Relaxed structures: P4/mmm FePt(001) on Imma Zn2SnO4(001) [spinel (100)]

5 cells of FePt(001) on 1 of Zn2SnO4(001), with [2-10] along [100]; the film is strained by +2.3% and −1.9% in the plane and −0.2% along its normal. The learned potential PET-MAD placed the film on the substrate, for up to three pairs of terminations. DFT then relaxed up to 6 Å on each side of the interface, with the rest of the substrate held and the rest of the film rigid, and the same atoms of each slab alone.

The interface (20 Fe, 48 O, 20 Pt, 12 Sn and 24 Zn atoms), relaxed in r2SCAN+rVV10:
124
Lattice="5.9844 0 0 0 6.236 0 0 0 53.76" pbc="T T F"
Zn 2.978 4.676 7.295
O 5.98 0.123 7.544
O 5.983 2.992 7.545
O 2.989 0.202 7.734
Zn 1.309 1.557 7.686
Zn 4.669 1.558 7.68
O 2.989 2.913 7.732
Zn 5.981 4.676 8.41
Sn 2.992 0.018 9.844
O 1.607 1.558 9.845
O 4.376 1.558 9.847
Sn 2.992 3.098 9.843
O 1.63 4.675 9.77
O 4.353 4.677 9.773
Zn 0.001 1.558 11.044
O 2.992 3.232 11.876
O 2.992 6.123 11.876
Zn 1.496 4.677 11.97
Zn 4.488 4.677 11.97
O 0 3.224 12.097
O 0 6.13 12.097
Zn 2.992 1.559 12.914
Sn 0 0 14.135
O 1.399 1.559 14.141
O 4.585 1.559 14.141
Sn 0 3.118 14.135
O 1.399 4.677 14.13
O 4.585 4.677 14.13
Zn 2.992 4.677 15.357
O 0 0.106 16.173
O 0 3.013 16.173
Zn 1.496 1.559 16.3
Zn 4.488 1.559 16.3
O 2.992 0.106 16.427
O 2.992 3.013 16.427
Zn 0 4.677 17.243
Sn 2.992 0 18.465
O 1.593 1.559 18.459
O 4.391 1.559 18.459
Sn 2.992 3.118 18.465
O 1.593 4.677 18.471
O 4.391 4.677 18.471
Zn 0 1.559 19.687
O 2.992 3.224 20.503
O 2.992 6.13 20.503
Zn 1.496 4.677 20.63
Zn 4.488 4.677 20.63
O 0 3.224 20.757
O 0 6.13 20.757
Zn 2.992 1.559 21.573
Sn 0 0 22.795
O 1.399 1.559 22.801
O 4.585 1.559 22.801
Sn 0 3.118 22.795
O 1.399 4.677 22.789
O 4.585 4.677 22.789
Zn 2.992 4.677 24.017
O 0 0.106 24.833
O 0 3.013 24.833
Zn 1.496 1.559 24.96
Zn 4.488 1.559 24.96
O 2.992 0.106 25.087
O 2.992 3.013 25.087
Zn 0 4.677 25.903
Sn 2.975 0 27.122
O 1.582 1.56 27.119
O 4.372 1.566 27.101
Sn 2.964 3.119 27.118
O 1.583 4.679 27.149
O 4.383 4.67 27.107
Zn 5.952 1.561 28.323
Zn 4.606 4.652 29.138
O 3.035 3.227 29.154
O 3.064 6.131 29.157
O 0.033 6.118 29.346
Zn 1.617 4.687 29.407
O 5.984 3.193 29.474
Zn 2.904 1.544 30.254
O 1.508 4.752 31.424
Sn 5.832 6.11 31.404
O 1.265 1.439 31.514
Sn 5.975 3.067 31.512
O 4.196 1.769 31.688
O 3.797 4.292 33.155
Fe 1.902 4.907 33.399
Fe 3.497 2.332 33.478
Fe 1.048 1.134 33.661
Fe 4.638 6.063 33.72
Fe 5.626 3.759 33.936
Pt 2.805 0.537 35.424
Pt 1.631 3.047 35.415
Pt 5.185 1.776 35.514
Pt 0.428 5.553 35.569
Pt 3.975 4.293 35.8
Fe 1.018 1.193 37.38
Fe 3.357 2.339 37.394
Fe 5.839 3.644 37.404
Fe 2.124 4.924 37.433
Fe 4.578 6.213 37.42
Pt 2.779 0.544 39.264
Pt 5.173 1.792 39.264
Pt 1.582 3.039 39.264
Pt 3.976 4.286 39.264
Pt 0.385 5.533 39.264
Fe 0.984 1.168 41.114
Fe 3.378 2.415 41.114
Fe 5.771 3.662 41.114
Fe 2.181 4.91 41.114
Fe 4.574 6.157 41.114
Pt 2.779 0.544 42.965
Pt 5.173 1.792 42.965
Pt 1.582 3.039 42.965
Pt 3.976 4.286 42.965
Pt 0.385 5.533 42.965
Fe 0.984 1.168 44.816
Fe 3.378 2.415 44.816
Fe 5.771 3.662 44.816
Fe 2.181 4.91 44.816
Fe 4.574 6.157 44.816
Pt 2.779 0.544 46.666
Pt 5.173 1.792 46.666
Pt 1.582 3.039 46.666
Pt 3.976 4.286 46.666
Pt 0.385 5.533 46.666

The slab of Imma Zn2SnO4(001) [spinel (100)] alone (48 O, 12 Sn and 24 Zn atoms), relaxed in r2SCAN+rVV10:
84
Lattice="5.9844 0 0 0 6.236 0 0 0 38.4" pbc="T T F"
Zn 2.978 4.676 7.093
O 5.98 0.123 7.342
O 5.983 2.992 7.343
O 2.989 0.202 7.532
Zn 1.309 1.557 7.485
Zn 4.669 1.558 7.479
O 2.989 2.913 7.53
Zn 5.981 4.676 8.208
Sn 2.992 0.018 9.642
O 1.607 1.558 9.644
O 4.376 1.558 9.645
Sn 2.992 3.098 9.641
O 1.63 4.675 9.568
O 4.353 4.677 9.571
Zn 0.001 1.558 10.842
O 2.992 3.232 11.674
O 2.992 6.123 11.675
Zn 1.496 4.677 11.769
Zn 4.488 4.677 11.769
O 0 3.224 11.896
O 0 6.13 11.896
Zn 2.992 1.559 12.712
Sn 0 0 13.934
O 1.399 1.559 13.939
O 4.585 1.559 13.939
Sn 0 3.118 13.934
O 1.399 4.677 13.928
O 4.585 4.677 13.928
Zn 2.992 4.677 15.155
O 0 0.106 15.972
O 0 3.013 15.972
Zn 1.496 1.559 16.099
Zn 4.488 1.559 16.099
O 2.992 0.106 16.225
O 2.992 3.013 16.225
Zn 0 4.677 17.041
Sn 2.992 0 18.263
O 1.593 1.559 18.258
O 4.391 1.559 18.258
Sn 2.992 3.118 18.263
O 1.593 4.677 18.269
O 4.391 4.677 18.269
Zn 0 1.559 19.485
O 2.992 3.224 20.302
O 2.992 6.13 20.302
Zn 1.496 4.677 20.428
Zn 4.488 4.677 20.428
O 0 3.224 20.555
O 0 6.13 20.555
Zn 2.992 1.559 21.371
Sn 0 0 22.593
O 1.399 1.559 22.599
O 4.585 1.559 22.599
Sn 0 3.118 22.593
O 1.399 4.677 22.588
O 4.585 4.677 22.588
Zn 2.992 4.677 23.815
O 0 0.106 24.631
O 0 3.013 24.631
Zn 1.496 1.559 24.758
Zn 4.488 1.559 24.758
O 2.992 0.106 24.885
O 2.992 3.013 24.885
Zn 0 4.677 25.701
O 1.607 1.56 26.889
O 4.378 1.559 26.889
Sn 2.992 3.12 26.92
O 1.602 4.677 26.932
O 4.383 4.678 26.932
Sn 2.992 6.235 26.92
Zn 0 1.56 28.05
O 2.993 3.202 28.97
O 2.992 6.154 28.97
O 0 3.218 29.098
Zn 1.526 4.678 29.093
Zn 4.459 4.678 29.093
O 0 6.138 29.099
Zn 2.992 1.56 30.111
Sn 0 0.007 31.1
Sn 0 3.114 31.099
O 1.338 1.56 31.3
O 4.646 1.56 31.301
O 1.318 4.678 31.251
O 4.666 4.678 31.25

The strained slab of P4/mmm FePt(001) alone (20 Fe and 20 Pt atoms), relaxed in r2SCAN+rVV10:
40
Lattice="5.9844 0 0 0 6.236 0 0 0 26.88" pbc="T T F"
Fe 4.598 0.582 6.991
Fe 1.007 1.83 6.991
Fe 3.4 3.078 6.99
Fe 5.795 4.325 6.99
Fe 2.204 5.571 6.99
Pt 2.803 1.207 8.802
Pt 5.196 2.454 8.802
Pt 1.605 3.701 8.803
Pt 3.999 4.948 8.803
Pt 0.409 6.195 8.803
Fe 4.598 0.583 10.667
Fe 1.007 1.83 10.667
Fe 3.401 3.077 10.667
Fe 5.795 4.325 10.667
Fe 2.204 5.572 10.667
Pt 2.802 1.207 12.515
Pt 5.196 2.454 12.515
Pt 1.605 3.701 12.515
Pt 3.999 4.948 12.515
Pt 0.408 6.196 12.515
Fe 4.598 0.583 14.365
Fe 1.007 1.83 14.365
Fe 3.401 3.078 14.365
Fe 5.795 4.325 14.365
Fe 2.204 5.572 14.365
Pt 2.802 1.207 16.216
Pt 5.196 2.454 16.216
Pt 1.605 3.701 16.216
Pt 3.999 4.948 16.216
Pt 0.408 6.196 16.216
Fe 4.598 0.583 18.066
Fe 1.007 1.83 18.066
Fe 3.401 3.078 18.066
Fe 5.795 4.325 18.066
Fe 2.204 5.572 18.066
Pt 2.802 1.207 19.917
Pt 5.196 2.454 19.917
Pt 1.605 3.701 19.917
Pt 3.999 4.948 19.917
Pt 0.408 6.196 19.917

The interface (20 Fe, 48 O, 20 Pt, 12 Sn and 24 Zn atoms), relaxed in r2SCAN+rVV10:
124
Lattice="5.9844 0 0 0 6.236 0 0 0 53.76" pbc="T T F"
O 1.336 4.676 7.411
O 4.644 4.676 7.407
O 1.316 1.557 7.473
O 4.663 1.557 7.472
Sn 5.982 3.121 7.62
Sn 5.983 6.23 7.619
Zn 2.992 4.674 8.588
O 5.979 0.104 9.626
Zn 1.52 1.557 9.619
Zn 4.455 1.558 9.615
O 5.981 3.012 9.627
O 2.989 0.082 9.741
O 2.988 3.032 9.742
Zn -0.001 4.676 10.653
O 1.601 1.558 11.787
O 4.383 1.558 11.788
Sn 2.993 3.117 11.792
O 1.602 4.675 11.833
O 4.38 4.677 11.832
Sn 2.992 6.235 11.792
Zn 0 1.559 13.016
O 2.992 3.224 13.832
O 2.992 6.13 13.832
Zn 1.496 4.677 13.959
Zn 4.488 4.677 13.959
O 0 3.224 14.086
O 0 6.13 14.086
Zn 2.992 1.559 14.902
Sn 0 0 16.124
O 1.399 1.559 16.13
O 4.585 1.559 16.13
Sn 0 3.118 16.124
O 1.399 4.677 16.118
O 4.585 4.677 16.118
Zn 2.992 4.677 17.346
O 0 0.106 18.162
O 0 3.013 18.162
Zn 1.496 1.559 18.289
Zn 4.488 1.559 18.289
O 2.992 0.106 18.416
O 2.992 3.013 18.416
Zn 0 4.677 19.232
O 1.593 1.559 20.448
O 4.391 1.559 20.448
Sn 2.992 0 20.454
Sn 2.992 3.118 20.454
O 1.593 4.677 20.459
O 4.391 4.677 20.459
Zn 0 1.559 21.675
O 2.992 3.224 22.492
O 2.992 6.13 22.492
Zn 1.496 4.677 22.618
Zn 4.488 4.677 22.618
O 0 3.224 22.745
O 0 6.13 22.745
Zn 2.992 1.559 23.562
Sn 0 0 24.783
O 1.399 1.559 24.789
O 4.585 1.559 24.789
Sn 0 3.118 24.783
O 1.399 4.677 24.778
O 4.585 4.677 24.778
Zn 2.992 4.677 26.005
O 0.005 0.105 26.827
O 0 3.013 26.826
Zn 4.488 1.537 26.931
Zn 1.496 1.582 26.941
O 2.962 0.091 27.087
O 3.015 3.023 27.072
Zn 0.009 4.678 27.89
O 4.395 1.542 29.062
O 1.61 1.599 29.124
Sn 3.075 3.13 29.093
Sn 2.956 6.22 29.106
O 1.58 4.599 29.167
O 4.441 4.728 29.214
Zn 0.044 1.68 30.315
O 2.652 6.037 31.116
O 3.252 3.186 31.151
Zn 1.539 4.442 31.343
Zn 4.509 4.857 31.461
O 5.109 0.548 31.561
O 0.44 2.95 31.851
Zn 3.318 1.407 32.052
Fe 5.316 0.389 33.428
Fe 1.207 1.96 33.405
Fe 3.608 3.47 33.51
Fe 0.081 4.299 33.505
Fe 2.256 5.719 33.541
Pt 3.113 1.328 35.085
Pt 5.468 2.528 35.287
Pt 1.876 3.806 35.333
Pt 4.287 5.072 35.316
Pt 0.713 0.059 35.5
Fe 4.814 0.719 37.17
Fe 1.332 1.955 37.159
Fe 3.681 3.16 37.155
Fe 0.068 4.374 37.184
Fe 2.561 5.688 37.187
Pt 0.697 0.062 39.018
Pt 3.09 1.309 39.018
Pt 5.484 2.556 39.018
Pt 1.893 3.803 39.018
Pt 4.287 5.05 39.018
Fe 4.886 0.685 40.869
Fe 1.295 1.933 40.869
Fe 3.689 3.18 40.869
Fe 0.098 4.427 40.869
Fe 2.492 5.674 40.869
Pt 0.697 0.062 42.719
Pt 3.09 1.309 42.719
Pt 5.484 2.556 42.719
Pt 1.893 3.803 42.719
Pt 4.287 5.05 42.719
Fe 4.886 0.685 44.57
Fe 1.295 1.933 44.57
Fe 3.689 3.18 44.57
Fe 0.098 4.427 44.57
Fe 2.492 5.674 44.57
Pt 0.697 0.062 46.42
Pt 3.09 1.309 46.42
Pt 5.484 2.556 46.42
Pt 1.893 3.803 46.42
Pt 4.287 5.05 46.42

The slab of Imma Zn2SnO4(001) [spinel (100)] alone (48 O, 12 Sn and 24 Zn atoms), relaxed in r2SCAN+rVV10:
84
Lattice="5.9844 0 0 0 6.236 0 0 0 38.4" pbc="T T F"
O 1.316 1.557 7.144
O 4.663 1.557 7.143
O 1.336 4.676 7.082
O 4.644 4.676 7.078
Sn 5.982 3.121 7.291
Sn 5.983 6.23 7.29
Zn 2.992 4.674 8.259
O 5.979 0.104 9.297
Zn 1.52 1.557 9.29
Zn 4.455 1.558 9.285
O 5.981 3.012 9.297
O 2.989 0.082 9.412
O 2.988 3.032 9.413
Zn -0.001 4.676 10.323
O 1.601 1.558 11.458
O 4.383 1.558 11.459
Sn 2.993 3.117 11.463
O 1.602 4.675 11.504
O 4.38 4.677 11.503
Sn 2.992 6.235 11.463
Zn 0 1.559 12.687
O 2.992 3.224 13.503
O 2.992 6.13 13.503
Zn 1.496 4.677 13.63
Zn 4.488 4.677 13.63
O 0 3.224 13.757
O 0 6.13 13.757
Zn 2.992 1.559 14.573
Sn 0 0 15.795
O 1.399 1.559 15.8
O 4.585 1.559 15.8
Sn 0 3.118 15.795
O 1.399 4.677 15.789
O 4.585 4.677 15.789
Zn 2.992 4.677 17.017
O 0 0.106 17.833
O 0 3.013 17.833
Zn 1.496 1.559 17.96
Zn 4.488 1.559 17.96
O 2.992 0.106 18.086
O 2.992 3.013 18.086
Zn 0 4.677 18.903
Sn 2.992 0 20.125
O 1.593 1.559 20.119
O 4.391 1.559 20.119
Sn 2.992 3.118 20.125
O 1.593 4.677 20.13
O 4.391 4.677 20.13
Zn 0 1.559 21.346
O 2.992 3.224 22.163
O 2.992 6.13 22.163
Zn 1.496 4.677 22.289
Zn 4.488 4.677 22.289
O 0 3.224 22.416
O 0 6.13 22.416
Zn 2.992 1.559 23.232
O 1.399 4.677 24.449
O 4.585 4.677 24.449
Sn 0 0 24.454
O 1.399 1.559 24.46
O 4.585 1.559 24.46
Sn 0 3.118 24.454
Zn 2.992 4.677 25.676
O 0.008 0.11 26.489
O 0.006 3.007 26.489
Zn 4.501 1.542 26.631
Zn 1.507 1.58 26.608
O 2.977 0.112 26.731
O 3.019 3.012 26.735
Zn 0.021 4.676 27.541
O 4.368 1.534 28.8
O 1.615 1.589 28.791
Sn 3.056 3.127 28.769
O 1.617 4.636 28.753
O 4.412 4.715 28.768
Sn 2.954 6.216 28.759
Zn 0.224 1.751 30.163
O 3.166 3.17 30.841
O 2.82 6.014 30.817
Zn 4.757 4.837 30.871
Zn 1.6 4.536 31.007
O 0.096 3.467 31.101
O 5.433 0.405 31.303
Zn 3.846 1.446 31.309
